Relaxed structures from a DFT study of these cases:
- C on Si's site with added H near the interface of HfO2/SiO2 on Si0.75Ge0.25(001) strained to Si
- C on Si's site near the interface of HfO2/SiO2 on Si0.75Ge0.25(001) strained to Si

They can include metastable forms and reference structures, such as a clean host or a free molecule. Learned potentials proposed many of the starting structures, and made any amorphous part.

A periodic cell (CGe22H5Hf33O130Si99, net moment 1 μB), relaxed in r2SCAN:
290
Lattice="10.8885 0 0 0 10.8885 0 1.0626 -0.3853 38.1647" pbc="T T T"
O 2.872 2.791 0.088
O 8.337 8.162 0.133
Si 4.077 3.89 0.226
Si 9.502 9.298 0.203
Si 1.623 1.775 0.337
Si 2.027 7.089 0.299
Si 4.099 9.419 0.29
Si 7.231 7.007 0.408
Si 7.531 1.833 0.495
Si 9.174 3.602 0.492
Si 0.274 8.172 1.507
Ge 2.86 0.087 1.555
Si 8.545 0.082 1.643
Si 5.711 2.814 1.62
Si 3.102 5.537 1.644
Ge 5.618 8.211 1.639
Ge 8.335 5.421 1.741
Ge 0.098 2.785 1.774
Si 4.33 1.412 2.947
Ge 1.59 4.242 3.005
Si 9.839 6.823 2.969
Si 1.55 9.554 2.984
Ge 7.049 9.647 2.978
Si 4.366 6.837 3.12
Si 9.796 1.326 3.185
Si 6.953 4.131 3.154
Si 5.65 0.082 4.385
Ge 2.969 2.771 4.368
Si 8.386 2.751 4.447
Si 0.235 5.542 4.442
Si 2.945 8.232 4.382
Ge 8.435 8.194 4.356
Si 0.288 -0.009 4.483
Si 5.687 5.517 4.533
Si 1.624 1.403 5.815
Si 7.014 1.406 5.771
Si 4.296 4.14 5.797
Si 9.782 4.134 5.803
Si 1.597 6.884 5.768
Si 7.075 6.883 5.848
Si 4.317 9.591 5.777
Si 9.771 9.552 5.786
Ge 8.4 0.045 7.154
Si 2.987 0.068 7.181
Si 0.276 2.78 7.188
Ge 5.643 2.751 7.162
Ge 2.946 5.519 7.173
Si 8.444 5.511 7.185
Ge 0.209 8.178 7.182
Si 5.701 8.273 7.19
Si 9.805 1.4 8.533
Si 4.347 6.886 8.534
Si 4.314 1.396 8.595
Si 1.623 4.14 8.599
Ge 7.038 4.154 8.552
Si 9.754 6.836 8.618
Ge 1.589 9.59 8.566
Si 7.042 9.625 8.613
Si 11.08 0.037 9.949
Ge 8.404 2.699 9.943
Si 5.648 5.533 9.922
Si 5.707 0.124 10.004
Si 3.039 2.816 9.968
Si 11.135 5.477 9.961
Ge 2.992 8.205 9.974
Si 8.386 8.234 9.955
Si 1.618 1.416 11.181
Si 9.732 4.138 11.281
Si 1.615 6.803 11.347
Si 7.015 6.866 11.29
Si 4.4 9.591 11.311
Si 4.518 4.078 11.407
Si 9.671 9.617 11.378
Si 6.91 1.573 11.485
H 6.78 3.853 11.565
C 6.126 3.243 12.207
Ge 3.044 0.151 12.579
Ge 11.052 2.649 12.551
Si 3.035 5.46 12.719
Ge 8.382 5.525 12.701
Si 11.127 8.23 12.677
Si 8.233 0.046 12.841
Ge 5.671 8.182 12.768
Ge 1.562 4.043 13.899
Si 6.876 4.001 13.878
Si 1.684 9.616 13.895
Si 9.755 1.303 14.075
Si 9.792 6.89 14.066
Si 4.222 6.877 14.201
Si 4.321 1.24 14.286
Ge 6.993 9.489 14.398
Si 8.592 2.953 15.208
Si 10.865 5.182 15.206
Si 0.533 0.17 15.311
Si 2.623 2.489 15.279
Si 5.829 5.632 15.351
Si 3.22 8.697 15.404
Si 8.231 7.753 15.607
Si 5.02 10.3 15.553
O 9.647 4.144 15.666
O 7.127 6.554 15.746
O 1.52 1.387 15.79
H 0.695 5.718 16.378
O 8.009 2.279 16.579
O 3.033 3.315 16.607
O 11.143 10.211 16.694
O 5.2 5.251 16.812
O 2.387 8.559 16.845
H 5.3 10.663 16.972
O 8.801 7.994 17.136
Si 1.21 9.327 17.685
Si 7.823 2.668 18.138
Si 2.563 3.382 18.149
O 6.408 3.445 18.241
O 1.032 3.956 18.244
O 9.985 5.876 18.185
Si 5.298 4.614 18.286
Si 9.714 7.46 18.376
O 11.13 8.244 18.395
O 9.206 3.415 18.597
O 2.663 1.902 18.77
O 3.787 4.251 18.798
Si 10.46 4.45 18.811
O 1.923 10.251 18.809
O 7.54 1.364 19.028
O 5.922 5.597 19.424
Si 2.031 0.734 19.674
O 8.946 7.71 19.811
O 11.412 1.243 20.036
O 6.652 10.024 20.127
Si 7.523 0.499 20.382
O 10.681 4.676 20.384
O 9.104 0.196 20.654
Si 6.369 5.175 20.933
O 2.888 0.53 21.023
Si 10.371 0.995 21.223
O 7.809 4.507 21.206
Si 9.167 7.964 21.401
Hf 5.982 8.763 21.462
O 5.263 4.143 21.564
O 7.023 1.207 21.743
O 6.371 6.634 21.664
O 3.226 5.73 21.819
O 10.345 8.919 21.757
Hf 9.679 4.426 21.997
O 4.132 8.2 22.041
O 10.012 2.382 22.062
O 9.296 6.549 22.245
O 7.832 8.548 22.232
O 2.836 3.113 22.305
Si 3.873 4.337 22.334
O 1.532 7.67 22.309
O 11.051 0.254 22.496
Si 2.995 7.156 22.529
O 5.378 10.249 22.717
Hf 3.122 1.005 22.929
O 11.269 4.785 23.3
Hf 0.679 9.207 23.285
O 2.573 9.926 23.445
Hf 7.558 6.61 23.498
Hf 6.561 0.833 23.65
O 4.88 1.927 23.717
O 1.578 1.794 23.89
O 3.827 4.566 23.995
O 6.449 4.976 23.974
Hf 10.423 1.515 24.118
O 8.391 1.954 24.142
O 8.839 4.836 24.111
O 3.329 7.176 24.203
O 5.859 7.587 24.201
Hf 1.829 3.807 24.323
Hf 4.426 9.171 24.278
O 11.446 7.804 24.82
Hf 10.413 6.008 24.887
O 8.715 7.428 24.944
O 10.625 10.578 24.893
O 6.209 10.133 25.027
Hf 5.019 5.892 25.139
O 3.7 0.312 25.209
Hf 7.482 3.577 25.168
O 10.985 3.048 25.414
O 1.365 5.456 25.617
O 6.561 1.651 25.677
Hf 4.523 2.172 25.858
O 2.701 2.991 26.052
O 5.568 3.984 26.09
Hf 2.142 7.294 26.166
O 3.701 8.749 26.18
O 6.686 6.249 26.476
O 3.743 5.999 26.665
O 8.591 9.749 26.671
O 9.779 5.975 26.764
Hf 6.809 -0.26 26.892
Hf 8.287 7.565 26.937
Hf 10.51 10.397 26.948
O 1.445 0.755 27.008
O 1.271 9.1 27.024
O 7.981 3.734 27.058
Hf 3.009 10.452 27.057
O 9.913 1.43 27.187
Hf 0.931 2.696 27.313
O 4.677 0.878 27.5
O 6.479 8.806 27.705
Hf 6.5 4.899 28.05
O 1.93 6.882 28.226
O 9.965 7.929 28.171
O 7.251 1.118 28.33
O 10.378 3.894 28.354
Hf 8.866 2.475 28.529
O 2.232 3.774 28.476
O 4.895 3.663 28.626
Hf 3.373 5.455 28.653
O 8.015 6.156 28.704
Hf 9.949 5.838 28.905
O 5.216 6.38 29.001
O 2.766 9.7 29.02
O 10.611 10.316 29.033
Hf 0.826 8.495 29.133
Hf 5.588 1.863 29.356
O 0.918 1.852 29.507
Hf 5.76 8.321 29.542
O 7.294 3.453 29.557
O 5.399 10.475 29.815
O 3.72 1.492 30.051
O 11.058 6.924 30.269
O 9.267 1.86 30.425
Hf 2.351 2.956 30.358
O 2.892 5.101 30.539
O 7.379 8.206 30.52
Hf 10.893 0.475 30.741
Hf 3.593 10.347 30.675
O 9.537 4.648 30.892
O 4.398 8.459 31.043
O 0.922 9.348 31.041
O 5.849 2.487 31.392
Hf 7.924 3.229 31.548
O 1.943 0.844 31.762
O 1.053 3.672 31.815
Si 10.574 4.49 32.112
Si 7.709 8.398 32.091
O 3.504 3.371 32.226
O 7.073 4.916 32.229
Hf 11.163 7.856 32.298
O 9.88 0.084 32.437
O 2.392 7.199 32.417
O 9.17 7.835 32.355
O 7.461 9.943 32.475
Hf 2.512 5.171 32.62
Si 4.833 2.589 32.67
O 7.806 1.697 32.789
O 11.232 5.801 32.776
O 6.499 7.58 32.904
O 3.21 9.827 32.856
O 4.26 1.108 33.044
Si 8.408 0.238 33.084
Si 2.748 0.466 33.149
O 4.725 5.932 33.099
Hf 4.054 7.941 33.113
O 9.754 3.578 33.215
Si 6.376 5.928 33.243
O 5.445 3.311 34
O 11.201 8.714 34.086
O 1.93 0.776 34.471
O 2.438 5.188 34.584
O 8.265 0.06 34.71
O 7.191 5.836 34.657
Si 9.981 3.431 34.876
O 3.418 7.602 34.972
O 11.51 2.881 35.213
O 8.79 2.504 35.418
O 9.642 4.912 35.416
O 9.264 7.47 35.397
O 3.492 2.545 35.483
Si 5.12 2.798 35.531
Si 10.764 8.137 35.521
Si 1.961 1.962 35.589
Si 8.494 6.06 35.614
Si 2.443 6.442 35.603
Si 7.809 1.237 35.719
O 6.196 1.563 35.671
O 11.824 6.972 35.886
O 5.46 3.798 36.778
O 10.829 9.218 36.766
O 1.874 1.28 37.057
O 2.861 5.881 37.075
O 7.887 5.992 37.12
O 8.133 0.782 37.226
H 5.815 9.609 37.25
H 10.736 3.657 37.341
O 4.048 7.936 37.974

A periodic cell (CGe22H5Hf33O130Si99, charge +1), relaxed in r2SCAN:
290
Lattice="10.8885 0 0 0 10.8885 0 1.0626 -0.3853 38.1647" pbc="T T T"
O 2.818 2.798 0.108
Si 4.031 3.888 0.219
O 8.291 8.165 0.153
Si 9.462 9.293 0.194
Si 1.574 1.773 0.326
Si 1.984 7.08 0.287
Si 4.054 9.418 0.282
Si 7.189 7.002 0.395
Si 7.485 1.826 0.486
Si 9.126 3.597 0.487
Ge 2.81 0.085 1.549
Si 0.228 8.161 1.501
Si 8.501 0.076 1.639
Si 5.657 2.804 1.614
Si 3.054 5.533 1.644
Ge 5.572 8.204 1.633
Ge 8.282 5.411 1.74
Ge 10.934 2.775 1.771
Si 4.268 1.409 2.941
Ge 1.534 4.237 2.993
Si 9.783 6.819 2.957
Si 1.497 9.551 2.97
Ge 7 9.642 2.968
Si 6.89 4.124 3.142
Si 4.315 6.836 3.114
Si 9.745 1.318 3.182
Si 5.595 0.077 4.376
Si 8.316 2.737 4.431
Ge 2.899 2.764 4.373
Si 0.169 5.528 4.435
Si 2.892 8.235 4.373
Ge 8.384 8.188 4.358
Si 0.237 -0.023 4.481
Si 5.629 5.511 4.529
Si 1.537 6.882 5.739
Si 1.551 1.394 5.825
Si 6.962 1.386 5.766
Si 4.242 4.127 5.784
Si 9.693 4.125 5.777
Si 7.018 6.875 5.844
Si 9.719 9.545 5.787
Si 4.259 9.597 5.765
Ge 2.877 5.505 7.149
Ge 8.337 0.022 7.168
Si 2.949 0.076 7.186
Ge 5.591 2.739 7.156
Si 11.022 2.744 7.173
Si 8.379 5.493 7.187
Ge 11.051 8.166 7.18
Si 5.647 8.278 7.176
Si 1.471 4.147 8.503
Si 4.261 6.903 8.487
Ge 1.533 9.607 8.543
Si 4.291 1.398 8.612
Si 9.661 1.403 8.593
Ge 6.975 4.124 8.56
Si 9.689 6.83 8.602
Si 6.98 9.61 8.631
Si 11.015 0.03 9.939
Si 2.868 2.806 9.855
Si 11.056 5.46 9.947
Si 5.616 5.564 9.886
Ge 2.939 8.216 9.957
Si 8.336 8.203 9.967
Si 5.684 0.119 10.054
Ge 8.255 2.698 10.072
Si 3.999 4.443 11.052
Si 1.562 1.397 11.163
Si 9.689 4.11 11.288
Si 1.539 6.819 11.29
Si 6.975 6.824 11.31
Si 4.367 9.567 11.299
Si 9.684 9.552 11.365
Si 6.922 1.407 11.698
H 5.231 3.068 12.431
Ge 3.045 0.165 12.546
Ge 11.051 2.656 12.555
Ge 8.254 5.364 12.705
Si 11.091 8.175 12.68
Si 2.925 5.574 12.755
Ge 5.68 8.189 12.762
Si 8.365 -0.064 12.886
C 5.905 2.437 13.044
Ge 1.565 4.042 13.905
Si 1.699 9.579 13.85
Si 4.55 1.402 14.03
Si 9.725 6.78 14.033
Si 9.835 1.291 14.103
Si 6.89 3.808 14.089
Si 4.257 6.906 14.206
Ge 7.046 9.448 14.403
Si 2.805 2.519 15.184
Si 10.892 5.171 15.235
Si 0.658 0.174 15.286
Si 8.698 2.892 15.335
Si 5.806 5.582 15.397
Si 3.29 8.779 15.372
Si 5.094 10.433 15.415
O 1.819 1.284 15.604
Si 8.234 7.686 15.611
O 7.129 6.488 15.735
O 9.753 4.087 15.767
H 0.747 5.801 16.342
O 3.11 3.293 16.57
O 8.199 2.119 16.68
O 11.264 10.308 16.712
H 5.328 -0.036 16.826
O 2.491 8.652 16.825
O 5.115 5.351 16.854
O 8.836 7.938 17.114
Si 1.287 9.357 17.69
O 6.512 3.528 18.006
Si 2.619 3.33 18.117
Si 7.881 2.675 18.174
O 1.095 3.93 18.216
O 10.067 5.857 18.175
Si 5.336 4.607 18.273
O 11.186 8.236 18.3
Si 9.778 7.439 18.358
O 9.259 3.416 18.644
O 2.688 1.834 18.697
O 3.856 4.155 18.797
Si 10.535 4.436 18.825
O 1.958 10.21 18.882
O 7.436 1.484 19.141
O 5.966 5.54 19.433
Si 2.079 0.726 19.697
O 9.016 7.707 19.784
O 0.585 1.266 20.055
O 6.676 10.045 20.143
Si 7.543 0.518 20.422
O 10.763 4.675 20.39
O 9.145 0.241 20.574
O 2.954 0.561 21.034
Si 6.401 5.167 20.957
Si 10.399 1.013 21.214
O 7.847 4.507 21.215
Si 9.209 7.969 21.383
Hf 6.005 8.783 21.485
O 5.296 4.139 21.588
O 6.398 6.642 21.652
O 10.383 8.931 21.725
O 7.1 1.178 21.818
O 3.263 5.736 21.818
Hf 9.725 4.439 21.996
O 4.151 8.21 22.023
O 10.031 2.393 22.059
O 9.332 6.556 22.229
O 7.873 8.552 22.211
O 2.866 3.12 22.323
Si 3.901 4.345 22.35
O 1.556 7.672 22.306
O 11.046 0.257 22.494
Si 3.022 7.164 22.523
O 5.393 10.263 22.741
Hf 3.16 1.016 22.954
O 11.3 4.795 23.303
Hf 0.7 9.211 23.279
O 2.589 9.934 23.443
Hf 7.591 6.621 23.489
Hf 6.586 0.829 23.706
O 4.914 1.943 23.745
O 1.595 1.795 23.887
O 3.848 4.582 24.007
O 6.477 4.995 23.974
Hf 10.44 1.519 24.119
O 8.867 4.844 24.101
O 8.414 1.965 24.17
O 3.355 7.191 24.199
O 5.886 7.603 24.181
Hf 1.853 3.81 24.331
Hf 4.439 9.178 24.288
O 11.467 7.807 24.815
Hf 10.436 6.012 24.893
O 8.736 7.433 24.942
O 10.64 10.581 24.891
Hf 5.045 5.91 25.138
O 6.22 10.129 25.057
O 3.716 0.323 25.211
Hf 7.507 3.59 25.171
O 11.004 3.056 25.414
O 1.385 5.461 25.625
O 6.586 1.654 25.71
Hf 4.546 2.186 25.882
O 2.72 2.993 26.057
O 5.592 3.998 26.085
Hf 2.158 7.299 26.168
O 3.717 8.756 26.187
O 6.7 6.26 26.477
O 3.764 6.008 26.664
O 8.603 9.752 26.679
O 9.791 5.977 26.766
Hf 6.821 -0.263 26.922
Hf 8.3 7.57 26.939
Hf 10.522 10.404 26.946
O 1.454 0.761 27.008
O 1.28 9.103 27.024
O 7.997 3.743 27.064
Hf 3.019 10.459 27.059
O 9.923 1.438 27.189
Hf 0.937 2.7 27.313
O 4.688 0.875 27.511
O 6.497 8.797 27.718
Hf 6.508 4.902 28.046
O 1.941 6.884 28.227
O 9.975 7.928 28.175
O 7.264 1.116 28.354
O 10.389 3.897 28.361
Hf 8.875 2.479 28.534
O 2.24 3.772 28.478
O 4.903 3.652 28.606
Hf 3.378 5.454 28.648
O 8.023 6.158 28.703
Hf 9.955 5.84 28.906
O 5.222 6.372 29.006
O 2.768 9.703 29.02
O 10.617 10.318 29.032
Hf 0.833 8.497 29.132
Hf 5.593 1.865 29.359
O 0.918 1.851 29.508
Hf 5.763 8.312 29.546
O 7.294 3.454 29.559
O 5.402 10.466 29.815
O 3.725 1.493 30.058
O 11.063 6.927 30.275
O 9.27 1.866 30.433
Hf 2.35 2.953 30.358
O 2.898 5.1 30.537
O 7.379 8.195 30.527
Hf 10.892 0.475 30.741
Hf 3.599 10.347 30.672
O 9.53 4.653 30.895
O 4.397 8.454 31.048
O 0.919 9.35 31.043
O 5.846 2.49 31.397
Hf 7.922 3.23 31.546
O 1.941 0.847 31.761
O 1.048 3.677 31.812
Si 10.569 4.494 32.111
Si 7.703 8.396 32.096
O 3.494 3.37 32.229
O 7.066 4.915 32.23
Hf 11.155 7.857 32.29
O 9.875 0.08 32.439
O 2.383 7.203 32.419
O 9.163 7.834 32.37
O 7.453 9.942 32.476
Hf 2.505 5.174 32.609
Si 4.825 2.591 32.669
O 7.801 1.699 32.796
O 11.225 5.803 32.781
O 6.49 7.58 32.91
O 3.209 9.829 32.861
Si 8.401 0.237 33.079
Si 2.743 0.467 33.147
O 4.255 1.113 33.059
O 4.713 5.932 33.096
Hf 4.047 7.942 33.109
O 9.747 3.579 33.215
Si 6.362 5.927 33.237
O 5.429 3.317 34.004
O 11.194 8.711 34.089
O 1.916 0.775 34.467
O 2.423 5.181 34.58
O 8.253 0.057 34.709
O 7.172 5.83 34.657
Si 9.964 3.43 34.87
O 3.408 7.597 34.977
O 11.49 2.882 35.221
O 8.776 2.504 35.427
O 9.625 4.908 35.424
O 9.249 7.465 35.407
O 3.473 2.54 35.498
Si 5.099 2.796 35.525
Si 10.75 8.13 35.514
Si 1.94 1.961 35.578
Si 8.476 6.055 35.605
Si 2.428 6.438 35.59
Si 7.79 1.236 35.706
O 6.178 1.566 35.675
O 11.813 6.973 35.899
O 5.428 3.792 36.785
O 10.799 9.211 36.769
O 1.837 1.276 37.051
O 2.839 5.867 37.07
O 7.86 5.986 37.114
O 8.103 0.775 37.222
H 5.771 9.61 37.245
H 10.699 3.66 37.344
O 3.998 7.939 37.984

A periodic cell (CGe22H5Hf33O130Si99, charge -1), relaxed in r2SCAN:
290
Lattice="10.8885 0 0 0 10.8885 0 1.0626 -0.3853 38.1647" pbc="T T T"
O 2.812 2.799 0.062
O 8.286 8.162 0.109
Si 4.022 3.891 0.23
Si 9.454 9.295 0.21
Si 1.574 1.773 0.339
Si 1.976 7.086 0.313
Si 4.045 9.416 0.298
Si 7.185 7.006 0.41
Si 7.476 1.827 0.51
Si 9.116 3.595 0.503
Si 0.218 8.167 1.514
Ge 2.805 0.088 1.559
Si 5.644 2.812 1.615
Ge 5.567 8.206 1.641
Si 8.491 0.073 1.65
Ge 8.28 5.42 1.746
Si 3.045 5.533 1.655
Ge 10.935 2.78 1.775
Si 4.263 1.421 2.954
Ge 1.53 4.239 3.016
Si 9.778 6.824 2.98
Si 1.49 9.557 2.986
Ge 6.993 9.641 2.989
Si 6.878 4.13 3.144
Si 4.309 6.838 3.127
Si 9.741 1.323 3.189
Si 5.589 0.092 4.378
Si 8.303 2.743 4.428
Ge 2.897 2.768 4.392
Si 0.169 5.537 4.448
Si 2.886 8.239 4.384
Ge 8.373 8.188 4.377
Si 0.23 -0.013 4.494
Si 5.622 5.511 4.541
Si 1.54 1.404 5.846
Si 6.956 1.396 5.781
Si 4.239 4.131 5.812
Si 9.675 4.129 5.777
Si 1.541 6.883 5.762
Si 4.255 9.617 5.767
Si 9.715 9.55 5.802
Si 7.003 6.879 5.864
Ge 8.335 0.03 7.179
Si 2.95 0.092 7.2
Ge 5.595 2.742 7.179
Si 11.002 2.764 7.173
Ge 2.875 5.514 7.171
Si 8.365 5.491 7.197
Ge 11.048 8.174 7.187
Si 5.627 8.299 7.175
Si 1.476 4.122 8.514
Si 4.296 6.9 8.502
Si 4.277 1.413 8.644
Si 9.666 1.406 8.608
Ge 6.967 4.141 8.598
Si 9.689 6.826 8.607
Ge 1.544 9.604 8.555
Si 6.976 9.612 8.641
Si 11.033 0.038 9.946
Si 2.897 2.875 9.866
Si 5.552 5.539 9.892
Si 11.064 5.465 9.94
Ge 2.938 8.201 9.955
Si 8.33 8.195 9.971
Si 5.693 0.129 10.072
Ge 8.245 2.686 10.088
Si 1.609 1.411 11.142
Si 4.23 4.215 11.232
Si 9.705 4.1 11.283
Si 1.525 6.829 11.311
Si 6.962 6.785 11.282
Si 4.374 9.555 11.297
Si 9.684 9.555 11.363
Si 6.947 1.381 11.743
Ge 3.075 0.173 12.548
Ge 11.086 2.652 12.54
H 5.317 3.005 12.49
Si 2.95 5.552 12.628
Ge 8.251 5.34 12.692
Ge 5.683 8.154 12.746
Si 11.082 8.182 12.66
Si 8.382 -0.077 12.895
C 5.997 2.348 13.134
Si 1.728 9.559 13.837
Ge 1.634 4.038 13.868
Si 9.746 6.748 14.018
Si 9.877 1.274 14.089
Si 4.617 1.355 14.066
Si 6.943 3.753 14.112
Si 4.252 6.83 14.161
Ge 7.064 9.406 14.387
Si 2.849 2.495 15.153
Si 10.948 5.144 15.202
Si 0.704 0.162 15.262
Si 8.767 2.879 15.329
Si 3.313 8.711 15.341
Si 5.835 5.543 15.359
Si 5.11 10.359 15.421
O 1.849 1.28 15.622
Si 8.249 7.65 15.581
O 9.827 4.062 15.802
O 7.139 6.462 15.758
H 0.78 5.8 16.317
O 3.138 3.277 16.558
O 8.262 2.112 16.695
O 11.297 10.307 16.71
H 5.334 -0.138 16.846
O 5.143 5.315 16.837
O 2.504 8.606 16.816
O 8.845 7.914 17.109
Si 1.313 9.336 17.657
Si 2.654 3.311 18.091
O 6.553 3.514 18.051
Si 7.926 2.666 18.166
O 1.132 3.913 18.237
Si 5.36 4.588 18.248
O 10.102 5.852 18.196
Si 9.798 7.436 18.333
O 11.197 8.244 18.315
O 2.715 1.821 18.7
O 9.291 3.407 18.688
O 3.889 4.125 18.798
Si 10.572 4.427 18.813
O 1.989 10.179 18.877
O 7.49 1.47 19.145
O 5.968 5.531 19.431
Si 2.099 0.7 19.665
O 9.039 7.694 19.785
O 0.602 1.237 20.045
O 6.696 10.037 20.149
Si 7.567 0.51 20.419
O 10.794 4.667 20.394
O 9.16 0.21 20.615
Si 6.403 5.149 20.942
O 2.96 0.548 21.027
Si 10.427 0.994 21.208
O 7.852 4.503 21.235
Si 9.221 7.948 21.374
Hf 6.02 8.76 21.461
O 5.305 4.121 21.594
O 6.392 6.619 21.657
O 7.108 1.172 21.814
O 3.272 5.725 21.823
O 10.377 8.919 21.763
Hf 9.743 4.425 21.97
O 4.166 8.2 22.05
O 10.054 2.373 22.061
O 9.349 6.539 22.236
O 7.874 8.52 22.204
O 2.866 3.112 22.324
Si 3.909 4.331 22.346
O 1.567 7.662 22.313
O 11.09 0.249 22.492
Si 3.031 7.151 22.53
O 5.423 10.235 22.734
Hf 3.158 1.004 22.933
O 11.305 4.779 23.307
Hf 0.712 9.202 23.284
O 2.607 9.924 23.448
Hf 7.597 6.592 23.475
Hf 6.595 0.814 23.692
O 4.916 1.919 23.734
O 1.61 1.787 23.898
O 3.858 4.564 24.007
O 6.483 4.971 23.982
Hf 10.454 1.511 24.107
O 8.873 4.829 24.111
O 8.426 1.949 24.171
O 3.36 7.172 24.207
O 5.896 7.577 24.193
Hf 1.861 3.799 24.331
Hf 4.457 9.158 24.279
O 11.473 7.799 24.821
Hf 10.44 6.002 24.886
O 8.735 7.417 24.937
O 10.646 10.574 24.89
Hf 5.053 5.892 25.142
O 6.23 10.115 25.055
O 3.728 0.308 25.221
Hf 7.519 3.574 25.171
O 11.011 3.039 25.417
O 1.389 5.45 25.625
O 6.591 1.642 25.703
Hf 4.551 2.168 25.87
O 2.729 2.984 26.062
O 5.6 3.981 26.094
Hf 2.167 7.287 26.17
O 3.724 8.743 26.185
O 6.704 6.25 26.485
O 3.77 5.993 26.667
O 8.612 9.742 26.677
O 9.797 5.971 26.762
Hf 6.83 -0.267 26.916
Hf 8.307 7.558 26.933
Hf 10.531 10.394 26.947
O 1.464 0.748 27.008
O 1.291 9.094 27.026
O 8.005 3.734 27.065
Hf 3.03 10.446 27.059
O 9.931 1.425 27.197
Hf 0.947 2.688 27.316
O 4.698 0.871 27.511
O 6.497 8.799 27.718
Hf 6.516 4.892 28.05
O 1.954 6.879 28.229
O 9.983 7.922 28.171
O 7.271 1.112 28.351
O 10.397 3.891 28.357
Hf 8.884 2.473 28.538
O 2.245 3.767 28.479
O 4.909 3.655 28.619
Hf 3.389 5.445 28.655
O 8.032 6.151 28.703
Hf 9.964 5.833 28.907
O 5.231 6.37 29.008
O 2.778 9.699 29.026
O 10.624 10.31 29.031
Hf 0.841 8.489 29.137
Hf 5.6 1.86 29.364
O 0.924 1.844 29.504
Hf 5.764 8.311 29.548
O 7.303 3.448 29.56
O 5.413 10.473 29.824
O 3.727 1.492 30.051
O 11.073 6.917 30.269
O 9.281 1.861 30.432
Hf 2.352 2.95 30.362
O 2.901 5.093 30.539
O 7.381 8.193 30.523
Hf 10.898 0.468 30.745
Hf 3.607 10.348 30.681
O 9.538 4.651 30.886
O 4.401 8.456 31.046
O 0.917 9.342 31.045
O 5.845 2.493 31.395
Hf 7.927 3.229 31.555
O 1.944 0.84 31.756
O 1.048 3.67 31.811
Si 10.57 4.489 32.111
Si 7.708 8.386 32.095
O 3.494 3.363 32.228
O 7.065 4.915 32.221
Hf 11.161 7.854 32.307
O 9.876 0.077 32.436
O 2.387 7.196 32.416
O 9.168 7.819 32.352
O 7.462 9.932 32.474
Hf 2.508 5.168 32.624
Si 4.827 2.586 32.673
O 7.799 1.685 32.775
O 11.23 5.797 32.777
O 6.493 7.573 32.904
O 3.204 9.822 32.856
O 4.258 1.099 33.033
Si 8.403 0.23 33.085
Si 2.742 0.462 33.149
O 4.715 5.928 33.092
Hf 4.047 7.936 33.122
O 9.737 3.578 33.205
Si 6.366 5.92 33.242
O 5.431 3.311 34.002
O 11.179 8.719 34.086
O 1.912 0.772 34.46
O 2.432 5.186 34.582
O 8.248 0.059 34.707
O 7.174 5.824 34.653
Si 9.96 3.428 34.874
O 3.405 7.595 34.971
O 11.49 2.878 35.194
O 8.763 2.502 35.399
O 9.623 4.911 35.406
O 9.242 7.464 35.382
O 3.469 2.536 35.462
Si 5.096 2.795 35.536
Si 10.738 8.137 35.523
Si 1.938 1.955 35.585
Si 8.473 6.056 35.618
Si 2.424 6.438 35.609
Si 7.786 1.235 35.72
O 6.173 1.559 35.66
O 11.802 6.968 35.861
O 5.423 3.797 36.777
O 10.799 9.21 36.766
O 1.837 1.273 37.044
O 2.824 5.877 37.078
O 7.857 5.987 37.113
O 8.108 0.783 37.222
H 10.661 3.63 37.336
H 5.755 9.604 37.25
O 3.992 7.935 37.974
